Relaxed point defects in Co2Rh2AlGa3 (Pn-3m)

Each is one defect in a periodic cell, named by the atoms that it adds and removes. Nearby atoms may have rearranged, and its site needn't be the most stable one. Unless it was free, the lattice is the bulk crystal's, which may come from another functional.

One interstitial H atom (Al4Co8Ga12HRh8, net moment 0.1 μB), relaxed in r2SCAN with the lattice free:
33
Lattice="-0.0069 -5.9057 5.8974 -11.814 -0.0031 0.0106 -17.7157 -0.0051 -5.8819" pbc="T T T"
Ga -22.172 -1.45 -4.412
Ga -19.189 -1.451 -4.414
Co -23.623 -2.953 -2.922
Co -17.739 -2.952 -2.929
Rh -20.682 -2.852 -2.923
Co -14.781 -0.117 -2.931
Ga -16.255 -1.492 -1.453
Al -13.295 -1.487 -1.455
Ga -28.064 -4.43 -1.446
Ga -25.116 -4.429 -1.449
Ga -22.194 -4.422 -1.405
Ga -19.187 -4.419 -1.43
Al -19.189 -1.452 -1.439
Ga -10.359 -1.445 -1.45
Rh -26.587 -5.898 0.045
Co -23.636 -5.911 0.025
Co -17.733 -5.905 0.017
Rh -17.73 -2.942 0.021
Co -14.774 -2.947 0.034
Rh -11.819 -2.93 0.013
Co -8.87 -2.946 -0.003
Al -16.301 -4.429 1.448
Ga -13.25 -4.417 1.446
Ga -19.213 -4.429 1.495
Al -10.343 -4.426 1.49
Ga -10.351 -1.483 1.485
Ga -7.392 -1.487 1.483
H -14.917 -4.478 2.773
Rh -17.718 -5.893 2.973
Rh -11.85 -5.888 2.963
Co -8.873 -5.899 2.96
Rh -8.872 -2.972 2.96
Rh -2.969 -5.891 5.882
